Relaxed point defects in In2CdSnN4 (Pmn21)

Each is one defect in a periodic cell, named by the atoms that it adds and removes. Nearby atoms may have rearranged, and its site needn't be the most stable one. Unless it was free, the lattice is the bulk crystal's, which may come from another functional.

One interstitial N atom (Cd8In16N33Sn8, charge +2, atomic moments summing to 0.7 μB), loosely relaxed in r2SCAN+rVV10:
65
Lattice="7.1147 6.0865 -5.7128 7.1147 -6.0865 -5.7128 -7.1147 6.0865 -5.7128" pbc="T T T"
N 7.115 4.935 -15.053
In 5.341 4.053 -14.253
In 8.909 4.06 -14.277
Sn 3.561 7.139 -14.267
N 1.436 4.277 -12.363
N 3.595 1.065 -12.203
N 10.695 1.161 -12.185
N 3.577 7.279 -12.207
N 5.498 4.033 -12.109
N 8.8 4.023 -12.13
N 1.662 10.138 -12.106
N 7.12 0.953 -11.988
N 2.216 3.844 -11.554
In 5.341 2.015 -11.393
In 8.9 2.013 -11.397
Sn 7.174 5.012 -11.394
In 1.778 8.116 -11.399
Sn -0.029 11.071 -11.396
Cd 3.975 5.344 -11.273
In 1.831 1.544 -11.236
N 7.108 -1.121 -9.397
N 7.125 4.933 -9.337
N 0.002 4.96 -9.325
N 1.9 8.116 -9.258
N 10.711 -0.919 -9.15
N -1.878 2.025 -9.248
N 1.887 1.968 -9.181
N 5.215 2.031 -9.249
N 9.01 2.028 -9.247
N -1.896 8.11 -9.233
N 3.573 -0.946 -9.14
N 3.579 5.176 -9.098
In 8.945 -2.021 -8.933
In 5.348 -2.029 -8.578
Cd 7.121 1.009 -8.596
In 1.812 4.05 -8.588
Sn -3.556 7.105 -8.557
Cd -0.041 0.961 -8.516
Sn 3.602 1.009 -8.504
In -1.794 4.044 -8.544
In 5.35 4.048 -8.543
In 8.907 4.055 -8.543
Cd 0.016 7.134 -8.526
Sn 3.564 7.161 -8.523
N 3.572 1.089 -6.456
N 5.445 -2.06 -6.417
N -1.645 4.047 -6.416
N 1.674 4.04 -6.407
N 5.421 4.054 -6.403
N 7.112 -5.201 -6.283
N -0.004 0.897 -6.263
N 7.081 1.016 -6.303
Cd 3.563 5.12 -5.764
In 5.368 -4.08 -5.672
Cd 3.513 -1.045 -5.693
In 1.766 1.979 -5.749
In -1.724 2.054 -5.685
In 5.29 2.075 -5.667
Cd -3.522 4.985 -5.699
Sn -0.001 5.065 -5.748
Sn 6.817 -0.847 -5.591
N 1.892 1.992 -3.568
N -1.876 2.027 -3.538
N 3.566 -0.95 -3.429
Cd 0 0.982 -2.859

One interstitial N atom (Cd8In16N33Sn8, charge -2, atomic moments summing to 0.7 μB), loosely relaxed in r2SCAN+rVV10:
65
Lattice="7.1147 6.0865 -5.7128 7.1147 -6.0865 -5.7128 -7.1147 6.0865 -5.7128" pbc="T T T"
N 7.087 5.065 -15.035
In 5.312 4.083 -14.361
In 8.881 4.219 -14.221
N 3.576 7.293 -12.378
N 10.63 1.259 -12.265
N 1.647 3.961 -12.285
N 3.545 1.111 -12.218
N 5.473 4.047 -12.182
N 8.784 4.142 -12.076
N 1.682 10.073 -12.1
N 7.096 0.939 -12.042
Cd 3.601 5.055 -11.627
In 1.749 2.011 -11.464
In 5.334 2.017 -11.463
In 8.853 2.071 -11.484
Sn 7.098 5.077 -11.411
Sn 0.049 11.111 -11.382
Sn 0.158 5.049 -11.349
In 1.819 7.988 -11.321
N 2.319 5.874 -10.127
N 7.057 -1.16 -9.408
N -1.922 2.034 -9.358
N 7.134 4.958 -9.356
N 10.644 -0.944 -9.279
N 5.264 2 -9.31
N 8.949 2.03 -9.328
N 1.895 2.096 -9.304
N -0.159 4.907 -9.307
N -1.926 8.105 -9.24
N 1.805 8.344 -9.165
N 3.564 -0.866 -9.137
In 8.866 -2.044 -8.691
Sn 10.642 1.041 -8.689
Sn 3.408 7.064 -8.662
In 5.296 -2.043 -8.558
Cd 7.128 0.934 -8.566
Cd -0.023 1.113 -8.594
Sn 3.56 1.11 -8.58
In -1.891 4.029 -8.568
In 1.791 4.18 -8.643
Cd 0.018 7.077 -8.617
In 5.483 3.956 -8.48
In 8.891 4.028 -8.542
N 3.742 5.03 -8.252
N 3.556 1.156 -6.517
N 5.53 -1.981 -6.415
N 1.586 4.043 -6.434
N -1.728 4.062 -6.418
N 7.103 -5.19 -6.321
N 7.128 0.91 -6.309
N -0.029 0.95 -6.311
N 5.548 3.966 -6.303
Cd 3.575 5.11 -5.911
In 5.332 -4.032 -5.793
In 1.754 2.035 -5.753
Sn -0.049 5.046 -5.753
Cd 3.623 -0.999 -5.728
In -1.815 2.028 -5.741
In 5.368 1.951 -5.675
Cd -3.592 5.066 -5.692
N -1.989 2.009 -3.59
N 1.851 1.985 -3.599
N 3.491 -0.932 -3.453
Cd -0.08 1.012 -2.883
Sn 3.514 1.029 -2.854

One interstitial Cd atom (Cd9In16N32Sn8, charge +2), loosely relaxed in r2SCAN+rVV10:
65
Lattice="7.1147 6.0865 -5.7128 7.1147 -6.0865 -5.7128 -7.1147 6.0865 -5.7128" pbc="T T T"
N 7.103 4.974 -15.028
In 5.317 4.059 -14.292
In 8.888 4.057 -14.274
N 3.541 7.518 -12.336
N 10.656 1.108 -12.24
N 3.54 1.171 -12.172
N 7.236 0.847 -12.078
N 1.715 4.001 -12.09
N 5.379 4.003 -12.095
N 8.742 4.067 -12.13
N 1.63 10.196 -12.125
Cd 3.556 5.456 -11.898
In 1.566 1.846 -11.544
In 5.513 1.854 -11.544
In 8.906 2.044 -11.461
Sn 0.023 5.025 -11.416
Sn 7.069 5.025 -11.416
In 1.719 8.177 -11.431
Sn -0.046 11.096 -11.37
Cd 3.534 3.346 -10.482
N -0.012 4.948 -9.36
N 7.1 4.948 -9.36
N 7.099 -1.113 -9.313
N -1.871 2.079 -9.317
N 1.922 2.061 -9.316
N 5.154 2.066 -9.32
N 8.951 2.079 -9.316
N 1.887 8.123 -9.29
N 3.544 -0.96 -9.154
N -1.903 8.108 -9.226
N 10.658 -0.883 -9.068
N 3.544 5.107 -9.072
Sn 10.655 1.152 -8.676
In 5.314 -2.03 -8.559
In 8.886 -2.028 -8.576
Cd -0.023 1.026 -8.571
Cd 7.101 1.028 -8.572
In -1.803 4.096 -8.567
In 8.889 4.094 -8.564
Cd 0.017 7.081 -8.638
Sn 3.543 7.119 -8.594
Sn 3.541 0.976 -8.518
Sn -3.574 7.127 -8.536
In 1.675 4.093 -8.415
In 5.41 4.093 -8.418
N 3.542 1.095 -6.475
N 6.958 -5.242 -6.37
N 5.463 -2.021 -6.416
N -1.658 4.11 -6.415
N -0.033 0.915 -6.298
N 7.117 0.916 -6.3
N 1.673 3.996 -6.304
N 5.413 3.993 -6.306
In 5.292 -4.043 -5.747
Cd 3.545 -1.041 -5.701
In 1.759 1.952 -5.668
In 5.325 1.95 -5.667
In -1.75 2.092 -5.72
Sn 0.016 5.011 -5.655
Cd -3.571 5.077 -5.713
Cd 3.544 5.088 -5.675
N -1.919 2.039 -3.58
N 1.871 2.022 -3.515
N 3.542 -0.919 -3.429
Cd -0.049 0.996 -2.928

One interstitial Sn atom (Cd8In16N32Sn9, charge +4), loosely relaxed in r2SCAN+rVV10:
65
Lattice="7.1147 6.0865 -5.7128 7.1147 -6.0865 -5.7128 -7.1147 6.0865 -5.7128" pbc="T T T"
N 7.104 4.983 -14.996
In 8.898 4.046 -14.27
In 5.314 4.06 -14.271
N 3.542 7.587 -12.366
N 10.656 1.041 -12.296
N 7.309 0.79 -12.103
N 3.539 1.332 -12.09
N 8.722 4.061 -12.129
N 1.633 10.229 -12.117
N 1.794 3.953 -11.996
N 5.298 3.959 -12.003
Cd 3.553 5.529 -12.042
In 1.459 1.771 -11.565
In 5.619 1.782 -11.569
In 8.941 2.035 -11.495
Sn 0.036 5.016 -11.393
Sn 7.055 5.018 -11.397
In 1.718 8.202 -11.442
Sn -0.067 11.062 -11.343
Sn 3.534 3.315 -10.564
N 2.039 2.163 -9.423
N 5.031 2.171 -9.431
N 7.09 4.952 -9.351
N 7.097 -1.105 -9.279
N -1.858 2.113 -9.348
N 8.944 2.112 -9.348
N -0.005 4.951 -9.348
N 1.896 8.113 -9.307
N 3.544 -0.951 -9.158
N 3.541 4.984 -9.174
N -1.895 8.116 -9.189
N 10.657 -0.856 -9.001
Sn 10.659 1.208 -8.708
Cd 0.033 7.081 -8.658
Sn 3.541 7.069 -8.654
In 5.302 -2.042 -8.555
In 8.889 -2.03 -8.557
Cd -0.056 1.031 -8.57
Cd 7.154 1.023 -8.562
In -1.805 4.121 -8.558
In 8.889 4.122 -8.56
Sn 3.542 0.968 -8.509
Sn -3.576 7.166 -8.488
In 1.645 4.098 -8.364
In 5.439 4.096 -8.371
N 3.544 1.081 -6.476
N 6.885 -5.3 -6.396
N 5.483 -2.026 -6.414
N -1.661 4.143 -6.402
N -0.039 0.906 -6.312
N 7.125 0.905 -6.307
N 1.687 3.958 -6.273
N 5.398 3.954 -6.279
In 5.256 -4.052 -5.782
Cd 3.544 -1.046 -5.678
In -1.746 2.115 -5.73
Cd -3.571 5.109 -5.707
In 1.763 1.916 -5.639
In 5.323 1.916 -5.635
Sn 0.036 4.979 -5.626
Cd 3.544 5.066 -5.631
N -1.93 2.026 -3.595
N 1.862 2.029 -3.481
N 3.543 -0.877 -3.389
Cd -0.065 0.996 -2.947

One interstitial Sn atom (Cd8In16N32Sn9, charge +2), loosely relaxed in r2SCAN+rVV10:
65
Lattice="7.1147 6.0865 -5.7128 7.1147 -6.0865 -5.7128 -7.1147 6.0865 -5.7128" pbc="T T T"
N 7.215 5.014 -15.029
In 5.412 4.04 -14.437
In 8.936 4.018 -14.257
N 1.593 3.993 -12.251
N 5.53 3.991 -12.26
Cd 3.566 5.201 -12.3
N 3.558 7.364 -12.336
N 3.559 1.081 -12.198
N 10.672 1.141 -12.192
N 1.672 10.119 -12.156
N 7.179 0.866 -12.061
N 8.796 4.05 -12.121
In 1.675 1.928 -11.596
In 5.44 1.934 -11.589
In 8.884 2.027 -11.455
Sn 7.11 5.013 -11.457
In 1.77 8.098 -11.443
Sn 0.085 11.123 -11.353
Sn 3.551 3.637 -10.204
N -0.007 4.944 -9.38
N 7.122 4.944 -9.383
N 7.015 -1.075 -9.313
N -1.837 2.065 -9.314
N 8.951 2.065 -9.314
N 2.007 2.173 -9.335
N 5.11 2.17 -9.332
N 1.917 8.08 -9.289
N 3.557 -0.955 -9.174
N -1.884 8.07 -9.246
N 10.673 -0.905 -9.064
In 8.82 -2.045 -8.719
Sn 10.672 1.157 -8.699
Cd 0.024 1.044 -8.579
Cd 7.092 1.043 -8.577
In -1.81 4.089 -8.592
In 8.923 4.088 -8.592
N 3.555 5.003 -8.601
Cd 0.028 7.073 -8.622
In 5.293 -2.069 -8.542
Sn 3.558 0.973 -8.53
Sn -3.556 7.108 -8.548
Sn 3.556 7.086 -8.537
In 1.533 4.083 -8.24
In 5.577 4.083 -8.247
N 3.557 1.116 -6.498
N 7.049 -5.222 -6.351
N 5.437 -2.036 -6.407
N -1.668 4.033 -6.443
N -0.009 0.906 -6.315
N 7.126 0.905 -6.312
N 1.62 4.007 -6.153
N 5.497 4.006 -6.16
In 5.346 -4.059 -5.742
Sn 7.123 -1.074 -5.74
Cd 3.559 -1.034 -5.719
In 1.765 1.922 -5.66
In 5.351 1.922 -5.665
In -1.768 2.012 -5.73
Cd -3.556 5.03 -5.731
Cd 3.559 5.092 -5.722
Sn -0.084 5.038 -5.637
N -1.919 1.993 -3.577
N 3.556 -0.926 -3.465
N 1.884 1.984 -3.527
Cd -0.031 0.985 -2.912

One interstitial Sn atom (Cd8In16N32Sn9, charge +3, atomic moments summing to 0.7 μB), relaxed in r2SCAN+rVV10:
65
Lattice="7.1147 6.0865 -5.7128 7.1147 -6.0865 -5.7128 -7.1147 6.0865 -5.7128" pbc="T T T"
N 7.146 4.988 -14.996
In 5.355 4.036 -14.322
In 8.921 4.036 -14.266
N 3.558 7.526 -12.369
N 10.673 1.08 -12.25
N 3.558 1.133 -12.171
Cd 3.559 5.423 -12.235
N 7.254 0.815 -12.081
N 8.745 4.05 -12.131
N 1.644 10.171 -12.131
N 1.763 3.964 -12.048
N 5.353 3.964 -12.048
In 1.597 1.8 -11.585
In 5.518 1.799 -11.584
In 8.916 2.027 -11.485
Sn 0.04 5.006 -11.41
Sn 7.076 5.006 -11.411
In 1.743 8.15 -11.441
Sn -0.002 11.083 -11.336
Sn 3.557 3.501 -10.418
N 2.056 2.182 -9.404
N 5.058 2.182 -9.404
N 0.005 4.948 -9.356
N 7.111 4.948 -9.357
N 7.084 -1.099 -9.284
N -1.827 2.093 -9.343
N 8.942 2.092 -9.343
N 1.913 8.1 -9.299
N 3.557 -0.953 -9.165
N -1.883 8.088 -9.209
N 10.672 -0.868 -9.01
N 3.558 4.997 -8.939
Sn 10.672 1.214 -8.727
In 5.309 -2.051 -8.553
In 8.875 -2.05 -8.608
Cd -0.011 1.033 -8.573
Cd 7.127 1.032 -8.572
In -1.794 4.104 -8.57
In 8.909 4.103 -8.569
Cd 0.044 7.075 -8.639
Sn 3.557 7.082 -8.606
Sn 3.557 0.972 -8.521
Sn -3.557 7.107 -8.534
In 1.605 4.087 -8.305
In 5.51 4.087 -8.305
N 3.558 1.089 -6.487
N 6.977 -5.271 -6.368
N 5.486 -2.036 -6.418
N -1.642 4.084 -6.419
N -0.018 0.894 -6.314
N 7.133 0.894 -6.313
N 1.677 3.973 -6.219
N 5.44 3.972 -6.219
In 5.314 -4.059 -5.773
Cd 3.558 -1.06 -5.717
In -1.742 2.064 -5.728
Cd -3.557 5.036 -5.72
Cd 3.558 5.077 -5.658
In 1.771 1.91 -5.646
In 5.345 1.91 -5.645
Sn 0.003 4.996 -5.623
N -1.913 2.014 -3.587
N 3.557 -0.927 -3.451
N 1.883 2.002 -3.497
Cd -0.044 0.989 -2.927

One interstitial In atom (Cd8In17N32Sn8, charge +3), loosely relaxed in r2SCAN+rVV10:
65
Lattice="7.1147 6.0865 -5.7128 7.1147 -6.0865 -5.7128 -7.1147 6.0865 -5.7128" pbc="T T T"
N 7.102 4.979 -15.012
In 8.893 4.048 -14.274
In 5.314 4.063 -14.274
N 10.655 1.069 -12.272
N 3.541 7.559 -12.349
N 7.287 0.813 -12.096
N 3.538 1.267 -12.122
N 8.736 4.064 -12.13
N 1.633 10.217 -12.119
N 1.758 3.978 -12.036
N 5.341 3.98 -12.046
Cd 3.579 5.514 -11.914
In 1.485 1.804 -11.561
In 5.587 1.809 -11.563
In 8.93 2.04 -11.474
Sn 0.032 5.023 -11.407
Sn 7.066 5.023 -11.409
In 1.714 8.191 -11.439
Sn -0.062 11.074 -11.356
In 3.53 3.303 -10.553
N 1.979 2.109 -9.371
N 5.092 2.115 -9.377
N -0.009 4.947 -9.357
N 7.097 4.947 -9.358
N 7.101 -1.106 -9.292
N -1.868 2.093 -9.328
N 8.945 2.092 -9.328
N 1.892 8.115 -9.301
N 3.545 -0.959 -9.155
N 3.544 5.044 -9.154
N -1.899 8.114 -9.204
N 10.659 -0.872 -9.037
Sn 10.653 1.172 -8.686
Cd 0.025 7.079 -8.652
In 5.311 -2.039 -8.557
In 8.892 -2.022 -8.552
Cd -0.027 1.036 -8.576
Cd 7.101 1.039 -8.577
In -1.804 4.108 -8.561
In 8.89 4.106 -8.56
Sn 3.541 7.088 -8.628
Sn 3.539 0.967 -8.51
Sn -3.576 7.151 -8.506
In 1.664 4.098 -8.395
In 5.42 4.098 -8.401
N 3.541 1.087 -6.473
N 6.904 -5.279 -6.389
N 5.475 -2.025 -6.415
N -1.658 4.135 -6.407
N -0.035 0.914 -6.308
N 7.117 0.912 -6.309
N 1.684 3.976 -6.294
N 5.403 3.97 -6.299
In 5.266 -4.048 -5.761
Cd 3.547 -1.044 -5.685
In -1.745 2.112 -5.727
Cd -3.572 5.103 -5.709
In 1.762 1.936 -5.649
In 5.321 1.933 -5.648
Sn 0.034 4.992 -5.637
Cd 3.546 5.074 -5.65
N -1.926 2.03 -3.59
N 1.865 2.031 -3.493
N 3.542 -0.895 -3.402
Cd -0.059 0.993 -2.943

N in place of one Cd atom (Cd7In16N33Sn8, charge +1), loosely relaxed in r2SCAN+rVV10:
64
Lattice="7.1147 6.0865 -5.7128 7.1147 -6.0865 -5.7128 -7.1147 6.0865 -5.7128" pbc="T T T"
N 7.119 5.288 -14.616
In 5.204 4.051 -14.181
In 9.028 4.051 -14.182
N 3.535 1.147 -12.253
N 10.703 1.146 -12.25
N 1.664 4.069 -12.171
N 3.541 7.197 -12.22
N 5.382 3.975 -12.067
N 8.854 3.973 -12.067
N 1.622 10.193 -12.056
N 7.118 0.936 -12.019
Sn 7.119 4.856 -11.465
In 8.92 1.949 -11.376
In 5.317 1.95 -11.377
In 1.774 2.055 -11.394
Cd 3.519 5.07 -11.385
In 1.754 8.133 -11.432
Sn 0.004 11.263 -11.341
N 7.117 -1.129 -9.385
N 0.003 4.99 -9.386
N 7.118 4.987 -9.413
N -2.026 2.112 -9.318
N 2.035 2.116 -9.324
N -1.884 8.169 -9.279
N 1.889 8.169 -9.278
N 3.575 -0.917 -9.18
N 10.659 -0.917 -9.183
N 5.278 2.044 -9.223
N 8.956 2.043 -9.221
N 3.564 5.175 -9.125
In 5.351 -2.022 -8.6
In 8.883 -2.022 -8.602
Cd 7.117 0.986 -8.553
Sn 3.573 1.067 -8.586
Sn 10.661 1.066 -8.584
In -1.761 4.055 -8.612
In 1.765 4.055 -8.611
In 5.341 4.089 -8.558
In 8.893 4.088 -8.556
Cd 0.002 7.104 -8.578
Sn 3.573 7.148 -8.592
N 0.006 0.403 -8.307
N 0.008 0.53 -7
N 5.457 -2.019 -6.457
N 3.578 1.111 -6.51
N -1.652 4.074 -6.449
N 1.657 4.073 -6.449
N 7.118 -5.092 -6.324
N 7.117 0.947 -6.282
N 5.501 4.107 -6.345
In -1.851 2.083 -5.802
In 1.851 2.08 -5.803
Cd -3.562 5.115 -5.754
Cd 3.568 5.112 -5.757
In 5.348 -4.033 -5.677
Cd 3.601 -1.016 -5.675
Sn 7.118 -1.034 -5.736
In 5.365 2.047 -5.72
Sn 0.002 5.057 -5.723
N -1.863 2.03 -3.656
N 1.868 2.03 -3.657
N 3.555 -0.913 -3.413
Cd 0.002 1.015 -2.879
Sn 3.547 1.061 -2.881

N in place of one Cd atom (Cd7In16N33Sn8, charge +3), loosely relaxed in r2SCAN+rVV10:
64
Lattice="7.1147 6.0865 -5.7128 7.1147 -6.0865 -5.7128 -7.1147 6.0865 -5.7128" pbc="T T T"
N 7.351 5.482 -14.799
In 9.065 4.002 -14.229
In 5.273 4.2 -14.227
N 10.641 1.133 -12.218
N 3.494 1.207 -12.187
N 3.473 7.195 -12.207
N 1.657 4.027 -12.061
N 8.857 4.006 -12.112
N 5.432 4.081 -12.118
N 1.649 10.196 -12.073
N 7.074 0.943 -11.97
Sn 7.161 4.955 -11.527
In 1.664 1.992 -11.422
In 5.304 2.041 -11.414
In 8.872 1.981 -11.374
Cd 3.53 5.083 -11.39
In 1.686 8.127 -11.441
Sn 0.039 11.274 -11.399
N 7.1 5.01 -9.462
N -0.032 4.964 -9.354
N 7.117 -1.122 -9.317
N 5.092 2.102 -9.26
N 1.838 8.121 -9.283
N 3.637 -0.975 -9.172
N -1.959 2.053 -9.249
N 8.916 2.076 -9.221
N -1.883 8.25 -9.219
N 10.635 -0.887 -9.145
N 3.492 5.09 -9.11
N 1.512 1.456 -9.037
Cd 7.052 1.028 -8.572
Sn 10.631 1.098 -8.571
In -1.808 4.034 -8.583
In 8.885 4.125 -8.568
Sn 3.499 7.092 -8.551
Sn -3.572 7.203 -8.556
In 5.383 -2.075 -8.524
In 8.894 -2.019 -8.542
Sn 3.616 0.938 -8.476
In 1.677 4.107 -8.503
In 5.335 4.121 -8.535
Cd -0.05 7.105 -8.533
N 0.679 0.546 -8.414
N 0.417 0.688 -7.113
N 7.04 -5.089 -6.368
N 5.44 -2.041 -6.394
N 3.613 1.12 -6.447
N -1.663 4.1 -6.421
N 1.646 4.068 -6.391
N 7.069 0.932 -6.299
N 5.503 4.121 -6.321
In 1.842 2.057 -5.776
Sn 7.093 -1.037 -5.704
In 5.371 2.072 -5.659
In -2.067 2.202 -5.688
Sn -0.015 5.063 -5.658
Cd 3.555 5.109 -5.705
Cd -3.563 5.161 -5.745
In 5.284 -4.054 -5.637
Cd 3.595 -1.02 -5.629
N -1.944 1.991 -3.591
N 1.859 2.049 -3.628
N 3.557 -0.865 -3.374
Cd -0.021 1.032 -2.918

N in place of one Cd atom (Cd7In16N33Sn8, charge -1), loosely relaxed in r2SCAN+rVV10:
64
Lattice="7.1147 6.0865 -5.7128 7.1147 -6.0865 -5.7128 -7.1147 6.0865 -5.7128" pbc="T T T"
N 7.105 4.776 -15.085
In 5.338 4.08 -14.221
In 8.872 4.081 -14.219
N 3.572 1.121 -12.184
N 10.637 1.14 -12.186
N 3.533 7.183 -12.195
N 1.644 4.037 -12.105
N 5.474 4.062 -12.064
N 8.723 4.081 -12.062
N 1.67 10.127 -12.111
N 7.104 0.903 -11.999
In 1.759 1.991 -11.396
In 5.358 2.032 -11.384
In 8.846 2.043 -11.384
Sn -0.009 5.019 -11.372
Cd 3.554 5.032 -11.403
Sn 7.088 5.232 -11.369
In 1.757 8.115 -11.373
Sn -0.007 11.108 -11.367
N 7.108 -1.174 -9.342
N -2.145 2.153 -9.347
N 2.122 2.154 -9.345
N -0.008 4.937 -9.307
N 7.107 4.894 -9.303
N 5.28 1.983 -9.23
N 8.926 1.978 -9.231
N -1.926 8.114 -9.228
N 1.906 8.117 -9.227
N 3.558 -0.959 -9.124
N 10.654 -0.958 -9.123
N 3.574 5.162 -9.127
Sn 3.584 1.025 -8.564
Sn 10.631 1.028 -8.564
In 5.322 4.024 -8.551
In 8.893 4.019 -8.554
In 1.808 4.071 -8.551
Cd -0.009 7.105 -8.563
In 5.327 -2.037 -8.537
In 8.888 -2.036 -8.533
Cd 7.104 0.95 -8.51
N 0.054 1.425 -8.519
In -1.815 4.054 -8.545
Sn -3.567 7.109 -8.524
Sn 3.552 7.118 -8.525
N 0.042 1.72 -7.422
N 3.568 1.094 -6.482
N 5.45 -2.046 -6.393
N -1.663 3.995 -6.373
N 1.665 4.031 -6.379
N 5.429 4.042 -6.397
N 7.107 -5.181 -6.283
N 7.109 0.915 -6.226
In 5.342 -4.092 -5.678
Cd 3.54 -1.058 -5.682
In -1.843 1.984 -5.658
In 1.867 2.036 -5.657
In 5.349 2.029 -5.661
Sn -0.007 5.025 -5.683
Cd -3.569 5.071 -5.694
Cd 3.565 5.097 -5.69
N -1.881 2.014 -3.526
N 1.866 2.013 -3.529
N 3.532 -0.932 -3.407
Cd -0.009 0.934 -2.828

N in place of one Cd atom (Cd7In16N33Sn8, charge +2, atomic moments summing to 0.7 μB), loosely relaxed in r2SCAN+rVV10:
64
Lattice="7.1147 6.0865 -5.7128 7.1147 -6.0865 -5.7128 -7.1147 6.0865 -5.7128" pbc="T T T"
N 7.338 5.472 -14.751
In 9.035 4.036 -14.226
In 5.302 4.229 -14.224
N 10.651 1.138 -12.251
N 3.498 1.191 -12.165
N 3.5 7.197 -12.224
N 1.664 4.016 -12.064
N 8.856 4.016 -12.101
N 5.451 4.085 -12.107
N 1.638 10.209 -12.062
N 7.078 0.937 -11.974
Sn 7.174 5.002 -11.517
In 1.672 1.986 -11.373
In 5.311 2.046 -11.407
In 8.877 1.99 -11.393
Cd 3.535 5.081 -11.394
In 1.732 8.138 -11.436
Sn 0.024 11.272 -11.352
N -0.03 4.964 -9.363
N 7.091 5.009 -9.444
N 7.122 -1.125 -9.323
N -1.995 2.078 -9.266
N 5.087 2.089 -9.251
N 1.85 8.138 -9.279
N 3.637 -0.981 -9.168
N 10.636 -0.89 -9.159
N 8.9 2.08 -9.232
N -1.875 8.26 -9.207
N 3.472 5.074 -9.108
N 1.513 1.53 -8.977
In 5.377 -2.106 -8.579
Cd 7.039 1.02 -8.567
Sn 10.608 1.095 -8.586
In -1.814 4.055 -8.586
In 8.873 4.13 -8.558
Sn 3.517 7.095 -8.595
In 8.899 -2.024 -8.546
Sn 3.582 0.937 -8.477
In 1.659 4.025 -8.515
In 5.325 4.113 -8.533
Cd -0.031 7.103 -8.542
Sn -3.567 7.212 -8.538
N 0.562 0.633 -8.379
N 0.24 0.792 -7.008
N 5.451 -2.04 -6.431
N 3.619 1.122 -6.44
N 1.648 4.046 -6.391
N -1.65 4.073 -6.425
N 7.049 -5.091 -6.338
N 7.097 0.94 -6.287
N 5.501 4.119 -6.317
In 1.82 2.02 -5.769
In -1.865 2.064 -5.843
In 5.281 -4.043 -5.65
Sn 7.101 -1.038 -5.716
In 5.377 2.069 -5.653
Cd -3.538 5.118 -5.738
Sn -0.007 5.053 -5.667
Cd 3.542 5.107 -5.726
Cd 3.606 -1.02 -5.64
N -1.913 1.959 -3.68
N 1.86 2.043 -3.614
N 3.548 -0.855 -3.373
Cd -0.019 1.027 -2.884

N in place of one Sn atom (Cd8In16N33Sn7, charge +1), loosely relaxed in r2SCAN+rVV10:
64
Lattice="7.1147 6.0865 -5.7128 7.1147 -6.0865 -5.7128 -7.1147 6.0865 -5.7128" pbc="T T T"
N 7.104 4.942 -15.068
In 5.297 4.076 -14.281
In 8.912 4.077 -14.281
N 3.546 1.177 -12.22
N 10.666 1.177 -12.22
N 3.546 7.251 -12.202
N 7.105 0.948 -12.146
N 5.401 4.1 -12.118
N 8.803 4.098 -12.118
N 1.716 10.21 -12.113
N 1.194 4.043 -11.928
In 1.71 8.12 -11.455
In 1.748 1.905 -11.383
In 5.355 2.049 -11.446
In 8.856 2.048 -11.446
Cd 3.482 5.145 -11.435
Sn 7.102 5.068 -11.414
N -0.007 4.242 -11.285
N -0.008 4.52 -9.967
N 7.104 -1.057 -9.42
N 7.104 4.953 -9.354
N -1.902 1.981 -9.254
N 1.884 1.982 -9.255
N 5.222 2.049 -9.297
N 8.988 2.05 -9.297
N -1.923 8.129 -9.279
N 1.904 8.129 -9.279
N 3.552 5.186 -9.185
N 3.629 -0.953 -9.069
N 10.582 -0.951 -9.07
In -1.825 4.05 -8.702
In 1.807 4.049 -8.697
Cd -0.009 7.163 -8.74
In 5.316 4.071 -8.562
In 8.892 4.071 -8.561
Sn 3.568 7.161 -8.575
In 5.443 -1.978 -8.481
In 8.768 -1.978 -8.488
Cd -0.009 0.973 -8.523
Sn 3.59 1.051 -8.548
Sn 10.621 1.052 -8.547
Cd 7.105 1.037 -8.445
N 3.551 1.166 -6.489
N -1.649 4.091 -6.542
N 1.63 4.091 -6.538
N 5.38 4.122 -6.402
N 7.106 -5.186 -6.316
N -0.009 0.969 -6.253
N 7.107 0.992 -6.251
N 5.906 -2.054 -6.213
Sn -0.01 5.084 -5.769
In 5.349 -4.183 -5.668
Cd 3.596 -0.937 -5.721
In 5.388 2.033 -5.743
In -1.784 2.08 -5.718
In 1.765 2.08 -5.718
Sn 7.105 5.01 -5.713
Cd -3.507 5.096 -5.692
Cd 3.49 5.097 -5.693
N 3.543 -0.901 -3.472
N -1.881 2.101 -3.533
N 1.862 2.1 -3.532
Cd -0.01 0.996 -2.888
Sn 3.528 1.074 -2.861

N in place of one Sn atom (Cd8In16N33Sn7, charge -1), loosely relaxed in r2SCAN+rVV10:
64
Lattice="7.1147 6.0865 -5.7128 7.1147 -6.0865 -5.7128 -7.1147 6.0865 -5.7128" pbc="T T T"
N 7.105 4.937 -15.067
In 5.297 4.075 -14.275
In 8.913 4.074 -14.274
N 7.106 0.939 -12.17
N 3.542 1.178 -12.225
N 10.669 1.178 -12.224
N 3.557 7.239 -12.202
N 5.4 4.093 -12.111
N 8.814 4.093 -12.11
N 1.721 10.193 -12.122
N 1.198 4.004 -11.891
In 5.356 2.036 -11.454
In 8.855 2.037 -11.453
In 1.718 8.109 -11.462
In 1.731 1.904 -11.389
Cd 3.434 5.114 -11.443
Sn 7.107 5.06 -11.412
N -0.009 4.315 -11.267
N -0.011 4.773 -9.987
N 7.102 -1.06 -9.395
N 7.105 4.944 -9.352
N -1.892 1.997 -9.257
N 1.87 2 -9.259
N 5.207 2.046 -9.304
N 9 2.044 -9.303
N -1.928 8.132 -9.284
N 1.907 8.131 -9.284
N 3.538 5.179 -9.183
N 3.611 -0.947 -9.083
N 10.596 -0.949 -9.08
Cd -0.011 7.116 -8.797
In -1.77 4.071 -8.699
In 1.748 4.073 -8.697
In 5.304 4.069 -8.569
In 8.907 4.068 -8.569
Sn 3.568 7.155 -8.577
In 8.777 -1.965 -8.452
Cd -0.009 0.978 -8.522
Cd 7.102 1.048 -8.46
Sn 3.567 1.051 -8.549
Sn 10.64 1.051 -8.549
In 5.429 -1.965 -8.448
N 3.54 1.152 -6.489
N -1.648 4.089 -6.528
N 1.63 4.089 -6.525
N 5.376 4.112 -6.41
N 7.109 -5.229 -6.321
N -0.01 0.961 -6.25
N 7.103 1.009 -6.267
N 5.898 -2.1 -6.176
Sn -0.01 5.08 -5.751
In 5.367 -4.194 -5.673
Cd 3.676 -0.977 -5.736
In 5.375 2.028 -5.748
In -1.783 2.081 -5.707
In 1.764 2.079 -5.708
Sn 7.107 4.981 -5.714
Cd -3.507 5.095 -5.693
Cd 3.486 5.095 -5.693
N 3.556 -0.908 -3.473
N -1.883 2.106 -3.524
N 1.861 2.105 -3.524
Cd -0.011 0.997 -2.889
Sn 3.526 1.068 -2.865
